Relaxed structures from a DFT study of N on O's site in amorphous In-Ga oxide (In:Ga = 2:1)

They can include metastable forms and reference structures, such as a clean host or a free molecule. Learned potentials proposed many of the starting structures, and made any amorphous part.

A periodic cell (Ga24In48NO107, net moment 1 μB), relaxed in HSE06:
180
Lattice="13.2815 0 0 0 13.2815 0 0 0 13.2815" pbc="T T T"
In 8.611 1.374 0.087
O 5.645 3.792 0.142
O 8.413 4.831 0.137
Ga 1.785 1.836 0.199
In 9.99 6.218 0.201
O 10.05 8.416 0.187
Ga 7.005 11.94 0.189
In 3.524 11.991 0.339
O 8.71 12.627 0.334
O 3.19 0.656 0.388
In 4.895 1.865 0.43
In 3.111 5.097 0.502
O 7.005 7.646 0.545
O 12.744 9.082 0.48
In 0.044 11.087 0.513
Ga 12.593 4.19 0.642
O 0.09 2.444 0.655
O 4.429 6.716 0.681
In 3.251 8.714 0.732
O 2.187 10.613 0.971
In 12.205 0.707 1.083
O 10.454 1.709 1.091
O 2.955 3.067 1.112
O 11.479 12.038 1.108
Ga 7.078 4.256 1.237
O 5.406 12.008 1.157
O 12.202 6.478 1.324
In 8.415 8.784 1.546
O 7.657 10.724 1.706
O 7.969 2.629 1.809
In 11.466 8.419 1.956
O 4.802 9.173 1.976
In 9.664 11.786 2.1
O 9.717 6.844 2.249
O 11.769 4.013 2.303
In 5.652 7.259 2.351
O 5.224 1.486 2.477
O 2.798 5.268 2.5
O 6.745 5.428 2.596
In 10.065 2.856 2.726
N 2.267 8.318 2.656
O 0.205 11.15 2.724
O 10.02 9.721 2.769
In 5.769 10.774 2.835
Ga 2.921 3.428 3.048
O 12.731 0.767 3.144
In 7.13 1.135 3.147
O 8.965 0.206 3.193
In 1.965 10.323 3.289
O 2.474 1.501 3.399
In 11.477 5.754 3.375
O 7.282 8.2 3.37
Ga 2.749 6.742 3.567
In 4.096 0.239 3.704
In 8.321 6.339 3.744
O 1.153 3.65 3.784
O 3.651 11.509 3.756
Ga 0.747 1.828 3.902
O 9.564 4.616 3.867
O 11.939 7.756 3.911
Ga 12.655 12.296 3.874
O 6.302 12.629 3.968
O 4.508 6.92 4.098
O 10.9 11.816 4.184
O 4.289 3.758 4.3
O 10.266 2.215 4.821
O 7.099 2.44 4.774
O 1.434 6.422 4.802
O 5.879 10.124 4.815
In 10.538 9.507 4.862
In 9.777 0.05 5.09
Ga 7.372 8.936 5.162
Ga 5.322 2.573 5.285
Ga 0.852 4.702 5.264
O 12.313 5.107 5.259
O 9.084 7.823 5.252
O 0.53 12.538 5.311
In 5.199 5.467 5.378
O 12.576 9.826 5.449
O 1.867 9.992 5.43
In 8.594 3.705 5.518
O 7.311 5.489 5.477
In 0.244 7.999 5.479
O 8.321 10.581 5.504
Ga 6.81 11.772 5.534
O 4.609 0.953 5.582
O 0.271 1.953 5.667
In 3.817 10.78 5.905
Ga 11.756 2.054 6.009
Ga 0.45 10.98 6.285
O 8.28 12.863 6.532
O 11.198 0.41 6.557
O 5.276 3.684 6.755
O 6.855 8.184 6.786
O 9.745 5.067 6.93
Ga 11.534 5.552 6.891
O 3.872 5.968 6.889
O 11.946 7.409 6.865
O 10.415 10.012 6.937
O 5.567 11.716 6.904
In 1.408 0.538 6.955
O 1.376 4.277 6.953
O 4.211 9.12 7.034
O 2.861 12.346 7.033
In 8.327 6.713 7.085
O 11.622 3.385 7.288
O 1.455 7.826 7.298
Ga 9.016 11.122 7.33
Ga 3.275 7.627 7.44
O 8.377 2.808 7.464
In 4.61 0.223 7.63
In 3.33 4.065 7.801
O 3.08 1.778 7.89
Ga 11.027 8.661 7.956
O 13.215 11.655 7.963
In 5.965 9.59 8.126
Ga 9.963 3.45 8.209
In 8.413 0.709 8.392
O 0.127 1.288 8.385
O 6.274 1.359 8.512
In 0.14 3.399 8.486
In 6.543 3.528 8.464
O 7.264 5.558 8.522
O 9.643 7.6 8.533
O 7.782 10.538 8.55
O 12.332 5.517 8.634
In 11.701 13.273 8.574
O 9.85 12.199 8.723
In 0.21 7.243 8.795
O 10.265 1.672 8.961
O 3.891 7.411 9.199
O 12.384 8.981 9.174
O 4.774 4.403 9.378
O 2.025 3.565 9.465
In 5.651 6.422 9.455
O 4.897 10.539 9.612
In 0.323 10.687 9.78
O 4.188 13.218 9.78
O 9.966 4.17 9.882
O 6.633 8.297 9.938
In 2.912 1.644 10.041
O 2.207 9.889 9.955
Ga 3.304 11.519 10.161
O 7.849 0.003 10.288
In 8.613 7.95 10.288
O 1.574 12.459 10.35
O 1.321 6.551 10.355
In 8.485 11.352 10.36
O 12.692 3.693 10.534
O 6.819 3.251 10.618
In 6.102 1.019 10.706
In 11.38 5.506 10.656
O 12.07 0.471 10.759
In 2.793 8.07 10.781
O 9.614 9.688 10.83
In 11.061 2.312 10.854
In 1.422 4.582 11.128
Ga 5.098 4.053 11.341
O 9.355 6.328 11.346
Ga 5.441 10.072 11.29
Ga 0.48 0.214 11.402
O 4.48 2.215 11.398
In 8.389 4.352 11.387
O 6.067 5.797 11.448
O 12.068 7.301 11.494
O 1.521 1.798 11.605
O 12.686 10.762 11.643
O 9.294 2.445 11.818
O 3.398 4.801 11.809
In 11.318 9.237 11.924
O 6.974 10.883 11.911
O 3.997 11.179 11.866
O 4.654 8.534 12.002
O 11.286 4.704 12.692
Ga 5.724 7.123 12.656
O 2.034 7.807 12.682
O 6.526 0.733 12.838
In 0.16 7.122 13.049
O 0.87 5.059 13.142
O 0.535 13.11 13.234

A periodic cell (Ga24In48NO107, charge -1), relaxed in r2SCAN:
180
Lattice="13.2815 0 0 0 13.2815 0 0 0 13.2815" pbc="T T T"
In 8.571 1.397 0.063
Ga 1.766 1.782 0.237
O 5.61 3.815 0.16
O 8.408 4.831 0.161
In 10.005 6.217 0.23
O 10.071 8.431 0.199
Ga 7.021 11.926 0.207
O 8.717 12.642 0.33
O 3.188 0.613 0.394
In 4.866 1.865 0.435
In 3.57 11.937 0.378
In 3.146 5.075 0.52
O 7.047 7.597 0.549
O 12.737 9.105 0.471
In 0.071 11.109 0.532
O 0.091 2.441 0.721
Ga 12.585 4.172 0.664
O 4.44 6.714 0.682
In 3.143 8.642 0.9
O 10.443 1.762 1.018
O 2.166 10.613 0.953
In 12.173 0.712 1.092
O 2.946 3.039 1.121
O 11.468 12.034 1.091
Ga 7.054 4.275 1.25
O 5.447 12.073 1.204
O 12.134 6.462 1.328
In 8.431 8.774 1.554
O 7.681 10.731 1.723
O 7.937 2.637 1.812
O 4.887 9.21 1.839
In 11.502 8.443 1.988
In 9.665 11.791 2.115
O 11.752 3.993 2.326
O 9.684 6.865 2.272
In 5.636 7.281 2.357
O 5.191 1.512 2.503
O 2.836 5.265 2.522
O 6.699 5.417 2.635
N 1.923 8.233 2.602
In 10.035 2.825 2.723
O 0.218 11.207 2.732
O 10.026 9.726 2.792
In 5.769 10.764 2.847
In 7.112 1.13 3.139
Ga 2.902 3.431 3.054
O 9.006 0.282 3.172
O 12.652 0.793 3.181
In 1.924 10.204 3.284
O 2.428 1.496 3.396
In 11.448 5.744 3.396
O 7.272 8.215 3.389
Ga 2.675 6.819 3.511
In 4.052 0.22 3.683
O 3.641 11.474 3.731
O 1.123 3.668 3.767
In 8.295 6.337 3.761
Ga 0.701 1.851 3.893
O 9.538 4.608 3.861
Ga 12.649 12.307 3.901
O 11.899 7.749 3.952
O 6.328 12.62 3.975
O 4.465 6.972 4.091
O 10.885 11.828 4.194
O 4.259 3.738 4.324
O 10.257 2.235 4.848
O 7.094 2.42 4.791
O 5.881 10.124 4.837
O 1.483 6.399 4.87
In 10.536 9.497 4.886
In 9.775 0.074 5.102
Ga 7.371 8.931 5.181
Ga 5.31 2.556 5.294
Ga 0.856 4.703 5.274
O 12.306 5.09 5.271
In 5.162 5.477 5.333
O 9.08 7.818 5.28
O 0.531 12.557 5.333
In 0.289 8.023 5.432
O 12.582 9.854 5.424
In 8.586 3.704 5.531
O 7.292 5.489 5.505
O 1.86 9.982 5.46
O 8.338 10.573 5.519
Ga 6.827 11.776 5.549
O 4.592 0.928 5.571
O 0.269 1.982 5.678
In 3.819 10.781 5.881
Ga 11.753 2.076 6.022
Ga 0.458 10.985 6.3
O 8.283 12.867 6.548
O 11.203 0.426 6.582
O 5.277 3.677 6.759
O 6.853 8.178 6.809
O 9.755 5.078 6.933
Ga 11.545 5.582 6.899
O 3.893 5.973 6.905
O 11.97 7.438 6.867
O 5.587 11.708 6.923
In 1.411 0.546 6.955
O 1.376 4.28 6.969
O 4.222 9.128 7.017
O 10.447 10.032 6.966
O 2.864 12.33 7.047
In 8.338 6.713 7.111
O 11.627 3.393 7.312
O 1.469 7.874 7.304
Ga 3.284 7.636 7.426
Ga 9.037 11.134 7.35
O 8.388 2.814 7.484
In 4.616 0.217 7.63
In 3.333 4.07 7.811
O 3.082 1.771 7.885
Ga 11.053 8.673 7.984
O 13.227 11.68 7.974
In 5.971 9.612 8.119
Ga 9.972 3.469 8.235
In 8.424 0.726 8.421
O 0.158 1.293 8.432
O 6.28 1.357 8.506
In 0.142 3.416 8.507
In 6.543 3.532 8.469
In 11.709 0.028 8.614
O 12.338 5.529 8.641
O 7.31 5.556 8.582
O 9.678 7.594 8.559
O 7.809 10.537 8.57
O 9.861 12.221 8.746
In 0.239 7.252 8.801
O 10.277 1.699 9.004
O 3.925 7.462 9.182
O 12.401 8.995 9.219
O 4.776 4.431 9.383
O 2.039 3.556 9.483
In 5.666 6.446 9.464
O 4.935 10.566 9.615
In 0.354 10.715 9.79
O 4.212 13.226 9.788
O 9.959 4.214 9.896
In 2.861 1.606 10.049
O 6.656 8.329 9.952
O 2.243 9.924 9.981
Ga 3.346 11.529 10.188
O 7.85 0.016 10.322
O 1.379 6.528 10.328
In 8.637 7.981 10.313
In 8.511 11.367 10.391
O 1.613 12.53 10.368
O 6.79 3.236 10.626
O 12.701 3.713 10.553
In 6.073 1.015 10.712
In 11.395 5.536 10.677
O 12.049 0.502 10.811
In 2.828 8.071 10.797
O 9.676 9.711 10.821
In 11.048 2.369 10.926
In 1.424 4.57 11.162
Ga 5.083 4.053 11.334
Ga 5.487 10.038 11.283
Ga 0.466 0.236 11.428
O 4.44 2.223 11.411
In 8.335 4.416 11.38
O 9.375 6.358 11.38
O 6.122 5.782 11.458
O 12.129 7.294 11.542
O 1.492 1.841 11.64
O 12.718 10.82 11.654
O 9.217 2.474 11.779
O 3.414 4.848 11.805
O 4.692 8.5 11.948
In 11.371 9.244 11.938
O 7.016 10.851 11.939
O 4.081 11.202 11.874
O 11.275 4.647 12.695
Ga 5.737 7.126 12.664
O 2.055 7.809 12.678
O 6.507 0.745 12.84
O 0.872 5.049 13.185
In 0.206 7.133 13.154
O 0.547 13.155 13.267

A periodic cell (Ga24In48NO107, charge -1), relaxed in HSE06:
180
Lattice="13.2815 0 0 0 13.2815 0 0 0 13.2815" pbc="T T T"
In 8.603 1.385 0.097
Ga 1.786 1.814 0.215
O 5.647 3.788 0.153
O 8.427 4.827 0.151
In 10.007 6.223 0.219
O 10.048 8.423 0.205
Ga 7.027 11.92 0.217
O 3.193 0.635 0.411
In 4.889 1.86 0.444
In 3.544 11.959 0.373
O 8.716 12.638 0.359
In 3.11 5.098 0.524
O 7.025 7.616 0.55
O 12.713 9.11 0.485
In 0.062 11.103 0.544
Ga 12.589 4.184 0.646
O 0.095 2.447 0.673
O 4.419 6.723 0.685
In 3.106 8.652 0.948
O 2.164 10.622 0.945
In 12.201 0.713 1.101
O 10.452 1.721 1.093
O 2.953 3.06 1.125
O 11.479 12.044 1.117
Ga 7.077 4.268 1.243
O 5.431 12.04 1.177
O 12.145 6.478 1.319
In 8.416 8.773 1.558
O 7.673 10.722 1.723
O 7.963 2.635 1.824
O 4.87 9.2 1.857
In 11.481 8.427 1.984
In 9.675 11.789 2.128
O 11.761 4.014 2.31
O 9.692 6.85 2.265
In 5.635 7.277 2.35
O 5.214 1.487 2.495
O 2.806 5.281 2.518
O 6.726 5.431 2.604
In 10.057 2.852 2.737
N 1.93 8.267 2.66
O 0.251 11.231 2.74
O 10.026 9.722 2.794
In 5.752 10.764 2.84
Ga 2.915 3.448 3.059
O 8.967 0.225 3.204
O 12.709 0.797 3.168
In 7.121 1.134 3.157
In 1.929 10.227 3.329
O 2.467 1.511 3.422
In 11.455 5.747 3.39
O 7.273 8.204 3.382
Ga 2.677 6.826 3.526
In 4.079 0.227 3.71
O 1.147 3.665 3.79
In 8.3 6.337 3.752
O 3.635 11.493 3.761
Ga 0.738 1.85 3.908
O 9.55 4.614 3.873
O 11.892 7.743 3.942
Ga 12.662 12.32 3.898
O 6.303 12.626 3.974
O 4.473 6.945 4.079
O 10.903 11.841 4.187
O 4.287 3.76 4.31
O 10.266 2.227 4.836
O 7.098 2.438 4.786
O 5.882 10.127 4.82
O 1.475 6.402 4.874
In 10.544 9.467 4.878
In 9.781 0.064 5.102
Ga 7.368 8.937 5.169
Ga 5.319 2.58 5.294
Ga 0.855 4.706 5.283
O 12.309 5.094 5.269
O 9.074 7.816 5.266
In 5.166 5.488 5.351
In 0.278 8.006 5.436
O 12.585 9.83 5.424
O 0.503 12.559 5.362
In 8.586 3.712 5.531
O 7.292 5.49 5.485
O 1.86 10.018 5.495
O 8.322 10.58 5.519
Ga 6.81 11.77 5.539
O 4.606 0.958 5.583
O 0.271 1.975 5.677
In 3.811 10.797 5.917
Ga 11.757 2.069 6.025
Ga 0.428 10.985 6.312
O 8.288 12.867 6.541
O 11.192 0.429 6.578
O 5.275 3.69 6.763
O 6.853 8.184 6.789
O 9.75 5.075 6.936
Ga 11.541 5.569 6.9
O 3.892 5.979 6.911
O 11.968 7.42 6.855
O 10.429 10.009 6.944
O 5.568 11.731 6.906
In 1.418 0.561 6.959
O 1.379 4.271 6.973
O 4.222 9.135 7.04
In 8.321 6.713 7.098
O 2.867 12.37 7.051
O 11.628 3.393 7.31
O 1.469 7.852 7.301
Ga 9.028 11.123 7.333
Ga 3.285 7.64 7.448
O 8.386 2.815 7.475
In 4.618 0.239 7.635
In 3.337 4.079 7.815
O 3.086 1.798 7.898
Ga 11.05 8.658 7.962
O 13.189 11.642 7.993
In 5.974 9.582 8.142
Ga 9.968 3.46 8.224
In 8.423 0.713 8.401
O 0.136 1.294 8.397
O 6.285 1.368 8.519
In 0.147 3.406 8.505
In 6.543 3.535 8.471
O 7.275 5.552 8.538
O 9.664 7.596 8.532
In 11.708 -0.001 8.591
O 12.338 5.536 8.646
O 7.791 10.546 8.551
O 9.858 12.202 8.73
In 0.241 7.247 8.792
O 10.267 1.681 8.98
O 3.904 7.43 9.204
O 12.398 8.972 9.192
O 4.778 4.409 9.393
O 2.032 3.578 9.486
In 5.656 6.426 9.47
O 4.923 10.564 9.618
In 0.336 10.684 9.805
O 4.195 13.241 9.778
O 9.981 4.183 9.896
O 6.677 8.278 9.883
O 2.231 9.91 9.978
In 2.917 1.662 10.053
Ga 3.321 11.542 10.168
O 7.849 0 10.293
In 8.639 7.948 10.29
O 1.356 6.568 10.353
In 8.495 11.35 10.363
O 1.579 12.47 10.358
O 12.705 3.706 10.546
O 6.826 3.259 10.628
In 6.11 1.03 10.718
In 11.401 5.522 10.678
O 12.073 0.489 10.771
In 2.831 8.094 10.815
O 9.633 9.689 10.836
In 11.066 2.332 10.873
In 1.429 4.614 11.142
Ga 5.445 10.104 11.31
Ga 0.483 0.219 11.411
O 4.485 2.223 11.41
Ga 5.106 4.063 11.362
In 8.397 4.361 11.399
O 9.372 6.334 11.361
O 6.066 5.805 11.467
O 12.093 7.298 11.549
O 1.529 1.798 11.619
O 12.689 10.78 11.655
O 9.287 2.442 11.819
O 3.4 4.797 11.831
O 4.699 8.531 11.929
O 6.999 10.88 11.929
O 4.045 11.249 11.864
In 11.332 9.239 11.95
O 11.278 4.673 12.694
Ga 5.711 7.152 12.669
O 2.055 7.819 12.7
O 6.535 0.757 12.845
In 0.19 7.154 13.129
O 0.863 5.07 13.161
O 0.531 13.135 13.248
